Relaxed structures: P42/mnm RuO2(110) on I4/mcm CoSn2(101)

4 cells of RuO2(110) on 3 of CoSn2(101), with [001] along [010]; the film is strained by +1.1% and −1.5% in the plane and −0.1% along its normal. The learned potential PET-MAD placed the film on the substrate, for up to three pairs of terminations. DFT then relaxed up to 6 Å on each side of the interface, with the rest of the substrate held and the rest of the film rigid, and the same atoms of each slab alone.

The interface (18 Co, 64 O, 32 Ru and 36 Sn atoms), relaxed in r2SCAN+rVV10:
150
Lattice="-3.7989 5.013 0 -8.0234 -10.0261 0 0 0 38.4" pbc="T T F"
Sn -8.045 -4.442 7.199
Sn -6.637 0.571 7.199
Sn -1.43 0.571 7.199
Sn -5.728 -6.743 7.682
Sn -4.319 -1.73 7.682
Sn -2.911 3.283 7.682
Co -10.637 -4.189 7.757
Co -5.43 -4.189 7.757
Co -4.021 0.824 7.757
Sn -8.253 -7.481 9.181
Sn -6.845 -2.468 9.181
Sn -5.437 2.545 9.181
Co -6.92 -5.228 9.659
Co -5.512 -0.215 9.659
Co -0.305 -0.215 9.659
Sn -9.491 -4.584 9.961
Sn -4.284 -4.584 9.961
Sn -2.876 0.429 9.961
Sn -5.702 -6.958 11.256
Sn -4.293 -1.945 11.256
Sn -2.885 3.068 11.256
Co -8.312 -6.297 11.653
Co -6.904 -1.284 11.653
Co -1.697 -1.284 11.653
Sn -8.365 -8.96 11.955
Sn -6.956 -3.946 11.955
Sn -5.548 1.067 11.955
Sn -9.619 -4.649 13.311
Sn -4.419 -4.667 13.388
Sn -3.041 0.318 13.407
Co -9.763 -7.38 13.636
Co -8.281 -2.303 13.678
Co -3.089 -2.325 13.721
Sn -7.088 -6.641 14.01
Sn -5.686 -1.658 14.047
Sn -4.311 3.309 14.014
Sn -8.523 -9.038 15.255
Sn -7.109 -3.996 15.414
Sn -5.688 0.965 15.441
Co -9.682 -3.341 15.633
Co -4.532 -3.383 15.726
Co -3.118 1.685 15.882
Sn -9.778 -6.1 15.959
Sn -8.313 -1.128 16.157
Sn -3.239 -1.097 16.223
Sn -7.228 -6.85 17.474
Co -11.141 -4.423 17.468
Sn -4.398 3.397 17.47
Co -5.964 -4.61 17.653
Sn -5.921 -1.87 17.837
Co -4.576 0.452 17.79
Sn -3.367 -3.848 18.003
Sn -8.764 -4.195 18.094
Sn -1.653 1.461 18.075
O -3.21 0.715 19.247
O -7.892 -2.808 19.317
O -5.995 -5.316 19.369
O -5.014 3.225 19.403
Ru -8.568 -7.326 20.449
O -8.54 -5.327 20.42
Ru -10.495 -4.801 20.44
O -2.479 3.247 20.421
O -6.647 -7.834 20.49
O -0.578 0.701 20.518
Ru -7.003 -4.155 20.634
Ru -3.604 -3.561 20.642
O -5.495 -3.023 20.613
Ru -8.939 -1.644 20.602
O -3.611 -1.593 20.584
Ru -5.497 -1.038 20.576
O -7.406 -0.524 20.596
Ru -2.099 -0.466 20.623
Ru -3.986 2.074 20.636
O -5.495 0.928 20.653
O -6.111 -5.442 21.814
O -8.019 -2.926 21.809
O -3.004 0.832 21.808
O -4.906 3.347 21.823
O -8.598 -7.315 22.439
O -10.483 -4.82 22.444
O -5.528 -1.064 22.524
O -3.625 -3.563 22.568
Ru -7.639 -8.579 23.676
O -6.123 -7.419 23.714
Ru -9.541 -6.065 23.67
Ru -6.116 -5.441 23.733
O -8.023 -4.911 23.712
O -6.106 -3.462 23.728
Ru -8.014 -2.93 23.727
Ru -4.579 -2.311 23.733
O -3.055 -1.154 23.726
O -8.003 -0.957 23.732
Ru -6.475 0.196 23.731
O -1.135 0.295 23.726
Ru -3.041 0.822 23.728
O -4.95 1.349 23.725
O -3.031 2.799 23.72
Ru -4.942 3.33 23.735
O -8.589 -7.322 24.944
O -10.488 -4.816 24.944
O -3.627 -3.562 24.944
O -5.527 -1.056 24.944
O -6.109 -5.443 25.652
O -8.009 -2.936 25.652
O -3.047 0.824 25.652
O -4.947 3.33 25.652
O -6.689 -7.855 26.878
Ru -8.591 -7.323 26.892
O -8.589 -5.348 26.878
Ru -10.49 -4.816 26.892
Ru -7.059 -4.19 26.864
Ru -3.629 -3.563 26.892
O -5.53 -3.031 26.876
Ru -8.958 -1.684 26.864
O -3.627 -1.589 26.878
Ru -5.529 -1.056 26.892
O -7.43 -0.524 26.876
Ru -2.098 -0.43 26.864
O -0.569 0.729 26.876
O -5.527 0.918 26.878
Ru -3.997 2.076 26.864
O -2.468 3.235 26.876
O -6.108 -5.441 28.066
O -8.008 -2.935 28.066
O -3.046 0.825 28.066
O -4.946 3.332 28.066
O -8.59 -7.323 28.828
O -10.489 -4.817 28.828
O -3.628 -3.563 28.828
O -5.528 -1.057 28.828
Ru -6.109 -5.446 29.939
Ru -8.008 -2.94 29.939
Ru -3.047 0.82 29.939
Ru -4.946 3.327 29.939
Ru -7.643 -8.575 30.11
O -6.096 -7.409 30.072
Ru -9.542 -6.069 30.11
O -7.996 -4.903 30.072
O -6.12 -3.482 30.079
Ru -4.581 -2.309 30.11
O -3.034 -1.143 30.072
O -8.02 -0.976 30.079
Ru -6.48 0.198 30.11
O -1.159 0.278 30.079
O -4.934 1.363 30.072
O -3.058 2.784 30.079
O -8.591 -7.319 31.198
O -10.49 -4.812 31.198
O -3.629 -3.559 31.198
O -5.529 -1.053 31.198

The strained slab of P42/mnm RuO2(110) alone (64 O and 32 Ru atoms), relaxed in r2SCAN+rVV10:
96
Lattice="-3.7989 5.013 0 -8.0234 -10.0261 0 0 0 25.6" pbc="T T F"
O -6.127 -5.415 6.912
O -8.026 -2.908 6.913
O -3.065 0.852 6.913
O -4.964 3.358 6.912
O -8.598 -9.26 8.044
O -6.718 -7.838 8.044
O -10.498 -6.754 8.045
O -8.618 -5.331 8.044
Ru -7.077 -4.162 7.98
O -5.536 -2.994 8.044
Ru -8.977 -1.655 7.98
O -3.656 -1.572 8.044
O -7.436 -0.487 8.044
Ru -2.116 -0.402 7.98
O -5.556 0.935 8.044
Ru -4.015 2.104 7.98
Ru -8.608 -7.296 8.178
Ru -10.507 -4.789 8.178
Ru -3.647 -3.536 8.178
Ru -5.546 -1.03 8.178
O -6.127 -5.415 9.278
O -8.027 -2.909 9.278
O -3.065 0.851 9.278
O -4.965 3.357 9.278
O -8.608 -7.295 10.039
O -10.507 -4.789 10.039
O -3.647 -3.536 10.039
O -5.546 -1.029 10.039
Ru -7.658 -8.549 11.242
O -6.131 -7.39 11.213
Ru -9.557 -6.042 11.242
Ru -6.127 -5.415 11.203
O -8.03 -4.884 11.213
O -6.123 -3.441 11.214
Ru -8.026 -2.909 11.203
Ru -4.596 -2.282 11.242
O -3.069 -1.124 11.213
O -8.022 -0.934 11.214
Ru -6.495 0.224 11.242
O -1.161 0.319 11.214
Ru -3.065 0.851 11.203
O -4.968 1.383 11.213
O -3.061 2.826 11.214
Ru -4.964 3.358 11.203
O -8.607 -7.295 12.447
O -10.507 -4.789 12.447
O -3.646 -3.536 12.447
O -5.545 -1.029 12.447
O -6.128 -5.416 13.155
O -8.027 -2.909 13.155
O -3.066 0.85 13.155
O -4.966 3.357 13.155
O -6.708 -7.828 14.382
Ru -8.609 -7.296 14.396
O -8.607 -5.322 14.382
Ru -10.509 -4.789 14.396
Ru -7.078 -4.163 14.367
Ru -3.648 -3.536 14.396
O -5.549 -3.004 14.38
Ru -8.977 -1.657 14.367
O -3.646 -1.562 14.382
Ru -5.547 -1.03 14.396
O -7.448 -0.497 14.38
Ru -2.116 -0.403 14.367
O -0.588 0.756 14.38
O -5.545 0.945 14.382
Ru -4.016 2.103 14.367
O -2.487 3.262 14.38
O -6.127 -5.414 15.57
O -8.026 -2.908 15.57
O -3.065 0.852 15.57
O -4.964 3.358 15.57
O -8.609 -7.296 16.332
O -10.508 -4.79 16.332
O -3.647 -3.537 16.332
O -5.547 -1.03 16.332
Ru -6.128 -5.419 17.443
Ru -8.027 -2.913 17.443
Ru -3.066 0.847 17.443
Ru -4.965 3.353 17.443
Ru -7.662 -8.548 17.613
O -6.115 -7.383 17.576
Ru -9.561 -6.042 17.613
O -8.014 -4.876 17.576
O -6.139 -3.455 17.583
Ru -4.599 -2.282 17.613
O -3.053 -1.116 17.576
O -8.038 -0.949 17.583
Ru -6.499 0.225 17.613
O -1.177 0.304 17.583
O -4.952 1.39 17.576
O -3.077 2.811 17.583
O -8.609 -7.292 18.701
O -10.509 -4.786 18.701
O -3.648 -3.532 18.701
O -5.547 -1.026 18.701
